Relaxed crystal structures

In3CrF6 (R-3), relaxed in r2SCAN+U:
{"group": "R-3", "cell": {"a": 8.914, "c": 14.353}, "sites": [["In", "18f", 0.0294, 0.2395, 0.2502], ["Cr", "3a", 0, 0, 0], ["Cr", "3b", 0, 0, 0.5], ["F", "18f", 0.0898, 0.2071, 0.5738], ["F", "18f", 0.0991, 0.8951, 0.9223]]}

In3CrF6 (Pmn21), relaxed in r2SCAN+U:
{"group": "Pmn2_1", "cell": {"a": 5.6, "b": 8.541, "c": 7.656}, "sites": [["In", "2a", 0, 0.0039, 0], ["In", "2a", 0, 0.2407, 0.467], ["In", "2a", 0, 0.5666, 0.1557], ["Cr", "2a", 0, 0.7319, 0.5812], ["F", "2a", 0, 0.5322, 0.4611], ["F", "2a", 0, 0.925, 0.7046], ["F", "4b", 0.2388, 0.802, 0.4225], ["F", "4b", 0.2481, 0.6521, 0.7334]]}

Cr(BF4)F (C2/c), relaxed in r2SCAN+U:
{"group": "C2/c", "cell": {"a": 7.384, "b": 8.145, "c": 7.166, "beta": 117.02}, "sites": [["Cr", "4a", 0, 0, 0], ["B", "4e", 0, 0.3331, 0.25], ["F", "4e", 0, 0.9099, 0.25], ["F", "8f", 0.0798, 0.23, 0.1448], ["F", "8f", 0.1552, 0.4279, 0.3953]]}

TlCrF4 (C2/c), relaxed in r2SCAN+U:
{"group": "C2/c", "cell": {"a": 13.883, "b": 5.204, "c": 5.223, "beta": 111.88}, "sites": [["Tl", "4e", 0, 0.2373, 0.25], ["Cr", "4c", 0.25, 0.25, 0], ["F", "8f", 0.1082, 0.3349, 0.8392], ["F", "8f", 0.2199, 0.0582, 0.2773]]}

RbCrF4 (C2/c), relaxed in r2SCAN+U:
{"group": "C2/c", "cell": {"a": 13.808, "b": 5.251, "c": 5.249, "beta": 111.23}, "sites": [["Rb", "4e", 0, 0.2388, 0.25], ["Cr", "4c", 0.25, 0.25, 0], ["F", "8f", 0.105, 0.2881, 0.849], ["F", "8f", 0.2331, 0.0659, 0.2995]]}

RbCrF4 (Pbcm), relaxed in r2SCAN+U:
{"group": "Pbcm", "cell": {"a": 6.286, "b": 7.521, "c": 7.567}, "sites": [["Rb", "4d", 0.517, 0.2866, 0.25], ["Cr", "4a", 0, 0, 0], ["F", "8e", 0.2857, 0.0524, 0.0432], ["F", "4c", 0.9178, 0.25, 0], ["F", "4d", 0.9325, 0.9866, 0.25]]}
